Relaxed structures from a DFT study of an ordered alloy with Si on 1 of 8 As sites in GaAs (F-43m); neutral Ga8As7Si cell of symmetry F-43m, in tension along [111]

They can include metastable forms, forms that only their symmetry keeps from distorting, and reference structures, such as a clean host or a free molecule. Many lattices were held, and may come from another functional.

The crystal with its guest (Ga8As7Si), relaxed in r2SCAN with the lattice free:
{"group": "F-43m", "cell": {"a": 11.324}, "sites": [["As", "4d", 0.25, 0.25, 0.75], ["As", "24f", 0, 0, 0.2484], ["Ga", "16e", 0.1245, 0.1245, 0.6245], ["Ga", "16e", 0.1281, 0.1281, 0.1281], ["Si", "4c", 0.25, 0.25, 0.25]]}

The crystal with its guest (Ga8As7Si), relaxed in r2SCAN with its tensile strain held at 1% and its other strains free:
{"group": "R3m", "cell": {"a": 7.988, "c": 19.809}, "sites": [["As", "3a", 0, 0, 0.6246], ["As", "9b", 0.0025, 0.5012, 0.6242], ["As", "9b", 0.1677, 0.3354, 0.4584], ["Ga", "3a", 0, 0, 0.0038], ["Ga", "3a", 0, 0, 0.4997], ["Ga", "9b", 0.0015, 0.5007, 0.0003], ["Ga", "9b", 0.1708, 0.3415, 0.8329], ["Si", "3a", 0, 0, 0.1246]]}

The crystal with its guest (Ga8As7Si), relaxed in r2SCAN with its tensile strain held at 2.5% and its other strains free:
{"group": "R3m", "cell": {"a": 7.962, "c": 20.103}, "sites": [["As", "3a", 0, 0, 0.6241], ["As", "9b", 0.0028, 0.5014, 0.6239], ["As", "9b", 0.1677, 0.3355, 0.4578], ["Ga", "3a", 0, 0, 0.0044], ["Ga", "3a", 0, 0, 0.5], ["Ga", "9b", 0.0015, 0.5007, 0.0005], ["Ga", "9b", 0.1707, 0.3415, 0.8336], ["Si", "3a", 0, 0, 0.1241]]}

The crystal with its guest (Ga8As7Si), relaxed in r2SCAN with its tensile strain held at 5% and its other strains free:
{"group": "R3m", "cell": {"a": 7.926, "c": 20.594}, "sites": [["As", "3a", 0, 0, 0.3766], ["As", "9b", 0.0022, 0.5011, 0.8764], ["As", "9b", 0.1683, 0.3365, 0.7099], ["Ga", "3a", 0, 0, 0.4997], ["Ga", "3a", 0, 0, 0.9946], ["Ga", "9b", 0.0081, 0.504, 0.4987], ["Ga", "9b", 0.1673, 0.3346, 0.3326], ["Si", "3a", 0, 0, 0.8766]]}

The crystal with its guest (Ga8As7Si), relaxed in r2SCAN with its tensile strain held at 7.5% and its other strains free:
{"group": "R3m", "cell": {"a": 7.897, "c": 21.084}, "sites": [["As", "3a", 0, 0, 0.6228], ["As", "9b", 0.0038, 0.5019, 0.6232], ["As", "9b", 0.1679, 0.3358, 0.4565], ["Ga", "3a", 0, 0, 0.0062], ["Ga", "3a", 0, 0, 0.5004], ["Ga", "9b", 0.0012, 0.5006, 0.0008], ["Ga", "9b", 0.1706, 0.3412, 0.8353], ["Si", "3a", 0, 0, 0.1231]]}

The crystal with its guest (Ga8As7Si), relaxed in r2SCAN with its tensile strain held at 10% and its other strains free:
{"group": "R3m", "cell": {"a": 7.875, "c": 21.574}, "sites": [["As", "3a", 0, 0, 0.6226], ["As", "9b", 0.0044, 0.5022, 0.6232], ["As", "9b", 0.168, 0.3359, 0.4563], ["Ga", "3a", 0, 0, 0.0069], ["Ga", "3a", 0, 0, 0.5003], ["Ga", "9b", 0.0013, 0.5007, 0.0007], ["Ga", "9b", 0.1704, 0.3408, 0.8356], ["Si", "3a", 0, 0, 0.123]]}

The crystal with its guest (Ga8As7Si), relaxed in r2SCAN with its tensile strain held at 12.5% and its other strains free:
{"group": "R3m", "cell": {"a": 7.859, "c": 22.065}, "sites": [["As", "3a", 0, 0, 0.3774], ["As", "9b", 0.0027, 0.5014, 0.8772], ["As", "9b", 0.1692, 0.3384, 0.7099], ["Ga", "3a", 0, 0, 0.5], ["Ga", "3a", 0, 0, 0.9924], ["Ga", "9b", 0.007, 0.5035, 0.4977], ["Ga", "9b", 0.1673, 0.3346, 0.3331], ["Si", "3a", 0, 0, 0.8767]]}

The crystal with its guest (Ga8As7Si), relaxed in r2SCAN with its tensile strain held at 15% and its other strains free:
{"group": "R3m", "cell": {"a": 7.853, "c": 22.555}, "sites": [["As", "3a", 0, 0, 0.6228], ["As", "9b", 0.006, 0.503, 0.624], ["As", "9b", 0.1681, 0.3362, 0.4565], ["Ga", "3a", 0, 0, 0.0084], ["Ga", "3a", 0, 0, 0.4992], ["Ga", "9b", 0.0016, 0.5008, 0.9994], ["Ga", "9b", 0.1697, 0.3394, 0.8355], ["Si", "3a", 0, 0, 0.1237]]}

The crystal with its guest (Ga8As7Si), relaxed in r2SCAN with its tensile strain held at 17.5% and its other strains free:
{"group": "R3m", "cell": {"a": 7.851, "c": 23.045}, "sites": [["As", "3a", 0, 0, 0.3764], ["As", "9b", 0.0029, 0.5015, 0.876], ["As", "9b", 0.1703, 0.3406, 0.7087], ["Ga", "3a", 0, 0, 0.5015], ["Ga", "3a", 0, 0, 0.9909], ["Ga", "9b", 0.0052, 0.5026, 0.4986], ["Ga", "9b", 0.1676, 0.3352, 0.3352], ["Si", "3a", 0, 0, 0.8758]]}

The crystal with its guest (Ga8As7Si), relaxed in r2SCAN with its tensile strain held at 20% and its other strains free:
{"group": "R3m", "cell": {"a": 7.856, "c": 23.536}, "sites": [["As", "3a", 0, 0, 0.3754], ["As", "9b", 0.0027, 0.5014, 0.8747], ["As", "9b", 0.1715, 0.3429, 0.7074], ["Ga", "3a", 0, 0, 0.5025], ["Ga", "3a", 0, 0, 0.9893], ["Ga", "9b", 0.004, 0.502, 0.4998], ["Ga", "9b", 0.168, 0.3359, 0.3373], ["Si", "3a", 0, 0, 0.875]]}

The crystal with its guest (Ga8As7Si), relaxed in r2SCAN with its tensile strain held at 18.75% and its other strains free:
{"group": "R3m", "cell": {"a": 7.852, "c": 23.291}, "sites": [["As", "3a", 0, 0, 0.3763], ["As", "9b", 0.003, 0.5015, 0.8755], ["As", "9b", 0.1708, 0.3417, 0.708], ["Ga", "3a", 0, 0, 0.5024], ["Ga", "3a", 0, 0, 0.99], ["Ga", "9b", 0.0045, 0.5022, 0.499], ["Ga", "9b", 0.1677, 0.3353, 0.3363], ["Si", "3a", 0, 0, 0.8752]]}

The crystal with its guest (Ga8As7Si), relaxed in r2SCAN with its tensile strain held at 16.58% and its other strains free:
{"group": "R3m", "cell": {"a": 7.85, "c": 22.865}, "sites": [["As", "3a", 0, 0, 0.6234], ["As", "9b", 0.0067, 0.5034, 0.6244], ["As", "9b", 0.168, 0.336, 0.457], ["Ga", "3a", 0, 0, 0.0088], ["Ga", "3a", 0, 0, 0.499], ["Ga", "9b", 0.0019, 0.5009, 0.9987], ["Ga", "9b", 0.1695, 0.3389, 0.8348], ["Si", "3a", 0, 0, 0.1239]]}

The crystal with its guest (Ga8As7Si), relaxed in PBEsol with the lattice free:
{"group": "F-43m", "cell": {"a": 11.304}, "sites": [["As", "4a", 0, 0, 0], ["As", "24g", 0.0017, 0.25, 0.25], ["Ga", "16e", 0.1219, 0.1219, 0.3781], ["Ga", "16e", 0.1255, 0.1255, 0.8745], ["Si", "4b", 0, 0, 0.5]]}

The crystal with its guest (Ga8As7Si), relaxed in PBEsol with its tensile strain held at 1% and its other strains free:
{"group": "R3m", "cell": {"a": 7.974, "c": 19.776}, "sites": [["As", "3a", 0, 0, 0.6246], ["As", "9b", 0.0026, 0.5013, 0.6241], ["As", "9b", 0.1678, 0.3356, 0.4584], ["Ga", "3a", 0, 0, 0.0036], ["Ga", "3a", 0, 0, 0.4997], ["Ga", "9b", 0.0015, 0.5008, 0.0004], ["Ga", "9b", 0.1708, 0.3416, 0.8329], ["Si", "3a", 0, 0, 0.1245]]}

The crystal with its guest (Ga8As7Si), relaxed in PBEsol with its tensile strain held at 2.5% and its other strains free:
{"group": "R3m", "cell": {"a": 7.946, "c": 20.069}, "sites": [["As", "3a", 0, 0, 0.376], ["As", "9b", 0.0024, 0.5012, 0.8755], ["As", "9b", 0.1681, 0.3362, 0.7095], ["Ga", "3a", 0, 0, 0.5], ["Ga", "3a", 0, 0, 0.9956], ["Ga", "9b", 0.0084, 0.5042, 0.4997], ["Ga", "9b", 0.1674, 0.3348, 0.3327], ["Si", "3a", 0, 0, 0.876]]}

The crystal with its guest (Ga8As7Si), relaxed in PBEsol with its tensile strain held at 5% and its other strains free:
{"group": "R3m", "cell": {"a": 7.905, "c": 20.559}, "sites": [["As", "3a", 0, 0, 0.6232], ["As", "9b", 0.0034, 0.5017, 0.6233], ["As", "9b", 0.168, 0.336, 0.4569], ["Ga", "3a", 0, 0, 0.0054], ["Ga", "3a", 0, 0, 0.5003], ["Ga", "9b", 0.0013, 0.5007, 0.0009], ["Ga", "9b", 0.1708, 0.3417, 0.8348], ["Si", "3a", 0, 0, 0.1232]]}

The crystal with its guest (Ga8As7Si), relaxed in PBEsol with its tensile strain held at 7.5% and its other strains free:
{"group": "R3m", "cell": {"a": 7.869, "c": 21.048}, "sites": [["As", "3a", 0, 0, 0.3774], ["As", "9b", 0.0029, 0.5014, 0.877], ["As", "9b", 0.1686, 0.3373, 0.7103], ["Ga", "3a", 0, 0, 0.4995], ["Ga", "3a", 0, 0, 0.9938], ["Ga", "9b", 0.008, 0.504, 0.4978], ["Ga", "9b", 0.1673, 0.3346, 0.3323], ["Si", "3a", 0, 0, 0.8771]]}

The crystal with its guest (Ga8As7Si), relaxed in PBEsol with its tensile strain held at 10% and its other strains free:
{"group": "R3m", "cell": {"a": 7.846, "c": 21.538}, "sites": [["As", "3a", 0, 0, 0.3779], ["As", "9b", 0.0032, 0.5016, 0.8774], ["As", "9b", 0.169, 0.338, 0.7104], ["Ga", "3a", 0, 0, 0.4997], ["Ga", "3a", 0, 0, 0.9931], ["Ga", "9b", 0.0077, 0.5039, 0.4972], ["Ga", "9b", 0.1672, 0.3345, 0.3324], ["Si", "3a", 0, 0, 0.8772]]}

The crystal with its guest (Ga8As7Si), relaxed in PBEsol with its tensile strain held at 12.5% and its other strains free:
{"group": "R3m", "cell": {"a": 7.831, "c": 22.027}, "sites": [["As", "3a", 0, 0, 0.6221], ["As", "9b", 0.0052, 0.5026, 0.6231], ["As", "9b", 0.1683, 0.3366, 0.4559], ["Ga", "3a", 0, 0, 0.0075], ["Ga", "3a", 0, 0, 0.5001], ["Ga", "9b", 0.0012, 0.5006, 0.0007], ["Ga", "9b", 0.1704, 0.3408, 0.8361], ["Si", "3a", 0, 0, 0.1229]]}

The crystal with its guest (Ga8As7Si), relaxed in PBEsol with its tensile strain held at 15% and its other strains free:
{"group": "R3m", "cell": {"a": 7.82, "c": 22.517}, "sites": [["As", "3a", 0, 0, 0.6224], ["As", "9b", 0.0061, 0.503, 0.6235], ["As", "9b", 0.1684, 0.3368, 0.456], ["Ga", "3a", 0, 0, 0.0082], ["Ga", "3a", 0, 0, 0.4996], ["Ga", "9b", 0.0014, 0.5007, 0.0002], ["Ga", "9b", 0.1701, 0.3401, 0.8359], ["Si", "3a", 0, 0, 0.1232]]}

The crystal with its guest (Ga8As7Si), relaxed in PBEsol with its tensile strain held at 20% and its other strains free:
{"group": "R3m", "cell": {"a": 7.818, "c": 23.496}, "sites": [["As", "3a", 0, 0, 0.3763], ["As", "9b", 0.0037, 0.5019, 0.876], ["As", "9b", 0.1713, 0.3425, 0.7082], ["Ga", "3a", 0, 0, 0.5025], ["Ga", "3a", 0, 0, 0.9897], ["Ga", "9b", 0.0047, 0.5023, 0.4989], ["Ga", "9b", 0.1677, 0.3354, 0.3356], ["Si", "3a", 0, 0, 0.8754]]}

The crystal with its guest (Ga8As7Si), relaxed in PBEsol with its tensile strain held at 17.5% and its other strains free:
{"group": "R3m", "cell": {"a": 7.816, "c": 23.006}, "sites": [["As", "3a", 0, 0, 0.3772], ["As", "9b", 0.0036, 0.5018, 0.8768], ["As", "9b", 0.1704, 0.3408, 0.7091], ["Ga", "3a", 0, 0, 0.5013], ["Ga", "3a", 0, 0, 0.9908], ["Ga", "9b", 0.0059, 0.5029, 0.498], ["Ga", "9b", 0.1675, 0.335, 0.3342], ["Si", "3a", 0, 0, 0.8762]]}

The crystal with its guest (Ga8As7Si), relaxed in RPBE with the lattice free:
{"group": "F-43m", "cell": {"a": 11.588}, "sites": [["As", "4a", 0, 0, 0], ["As", "24g", 0.0017, 0.25, 0.25], ["Ga", "16e", 0.1215, 0.1215, 0.3785], ["Ga", "16e", 0.1256, 0.1256, 0.8744], ["Si", "4b", 0, 0, 0.5]]}

The crystal with its guest (Ga8As7Si), relaxed in RPBE with its tensile strain held at 1% and its other strains free:
{"group": "R3m", "cell": {"a": 8.176, "c": 20.272}, "sites": [["As", "3a", 0, 0, 0.3753], ["As", "9b", 0.0022, 0.5011, 0.8749], ["As", "9b", 0.1679, 0.3358, 0.7091], ["Ga", "3a", 0, 0, 0.5003], ["Ga", "3a", 0, 0, 0.996], ["Ga", "9b", 0.0092, 0.5046, 0.5007], ["Ga", "9b", 0.1675, 0.3349, 0.333], ["Si", "3a", 0, 0, 0.8754]]}

The crystal with its guest (Ga8As7Si), relaxed in RPBE with its tensile strain held at 2.5% and its other strains free:
{"group": "R3m", "cell": {"a": 8.153, "c": 20.573}, "sites": [["As", "3a", 0, 0, 0.3758], ["As", "9b", 0.0022, 0.5011, 0.8754], ["As", "9b", 0.1681, 0.3361, 0.7094], ["Ga", "3a", 0, 0, 0.5001], ["Ga", "3a", 0, 0, 0.9953], ["Ga", "9b", 0.0091, 0.5046, 0.5], ["Ga", "9b", 0.1675, 0.3349, 0.3328], ["Si", "3a", 0, 0, 0.8759]]}

The crystal with its guest (Ga8As7Si), relaxed in RPBE with its tensile strain held at 5% and its other strains free:
{"group": "R3m", "cell": {"a": 8.119, "c": 21.075}, "sites": [["As", "3a", 0, 0, 0.6235], ["As", "9b", 0.0034, 0.5017, 0.6236], ["As", "9b", 0.1678, 0.3357, 0.4572], ["Ga", "3a", 0, 0, 0.0057], ["Ga", "3a", 0, 0, 0.5001], ["Ga", "9b", 0.0016, 0.5008, 0.0006], ["Ga", "9b", 0.171, 0.3421, 0.8343], ["Si", "3a", 0, 0, 0.1236]]}

The crystal with its guest (Ga8As7Si), relaxed in RPBE with its tensile strain held at 7.5% and its other strains free:
{"group": "R3m", "cell": {"a": 8.089, "c": 21.577}, "sites": [["As", "3a", 0, 0, 0.3769], ["As", "9b", 0.0024, 0.5012, 0.8767], ["As", "9b", 0.1687, 0.3373, 0.7099], ["Ga", "3a", 0, 0, 0.4998], ["Ga", "3a", 0, 0, 0.9934], ["Ga", "9b", 0.0081, 0.5041, 0.4984], ["Ga", "9b", 0.1674, 0.3348, 0.3328], ["Si", "3a", 0, 0, 0.8765]]}

The crystal with its guest (Ga8As7Si), relaxed in RPBE with its tensile strain held at 10% and its other strains free:
{"group": "R3m", "cell": {"a": 8.074, "c": 22.078}, "sites": [["As", "3a", 0, 0, 0.3771], ["As", "9b", 0.0026, 0.5013, 0.8769], ["As", "9b", 0.169, 0.338, 0.7099], ["Ga", "3a", 0, 0, 0.5], ["Ga", "3a", 0, 0, 0.9928], ["Ga", "9b", 0.0078, 0.5039, 0.4982], ["Ga", "9b", 0.1675, 0.3349, 0.3329], ["Si", "3a", 0, 0, 0.8765]]}

The crystal with its guest (Ga8As7Si), relaxed in RPBE with its tensile strain held at 12.5% and its other strains free:
{"group": "R3m", "cell": {"a": 8.059, "c": 22.58}, "sites": [["As", "3a", 0, 0, 0.6231], ["As", "9b", 0.0053, 0.5026, 0.6238], ["As", "9b", 0.168, 0.336, 0.4565], ["Ga", "3a", 0, 0, 0.0079], ["Ga", "3a", 0, 0, 0.4996], ["Ga", "9b", 0.0017, 0.5008, 0.9999], ["Ga", "9b", 0.1703, 0.3407, 0.8351], ["Si", "3a", 0, 0, 0.1235]]}

The crystal with its guest (Ga8As7Si), relaxed in RPBE with its tensile strain held at 17.5% and its other strains free:
{"group": "R3m", "cell": {"a": 8.052, "c": 23.584}, "sites": [["As", "3a", 0, 0, 0.6243], ["As", "9b", 0.008, 0.504, 0.6255], ["As", "9b", 0.168, 0.336, 0.4578], ["Ga", "3a", 0, 0, 0.01], ["Ga", "3a", 0, 0, 0.4977], ["Ga", "9b", 0.0024, 0.5012, 0.9976], ["Ga", "9b", 0.1693, 0.3386, 0.8335], ["Si", "3a", 0, 0, 0.1247]]}

The crystal with its guest (Ga8As7Si), relaxed in RPBE with its tensile strain held at 15% and its other strains free:
{"group": "R3m", "cell": {"a": 8.052, "c": 23.082}, "sites": [["As", "3a", 0, 0, 0.6235], ["As", "9b", 0.0065, 0.5033, 0.6245], ["As", "9b", 0.168, 0.336, 0.4569], ["Ga", "3a", 0, 0, 0.0089], ["Ga", "3a", 0, 0, 0.4989], ["Ga", "9b", 0.0021, 0.501, 0.9989], ["Ga", "9b", 0.1698, 0.3396, 0.8345], ["Si", "3a", 0, 0, 0.1241]]}
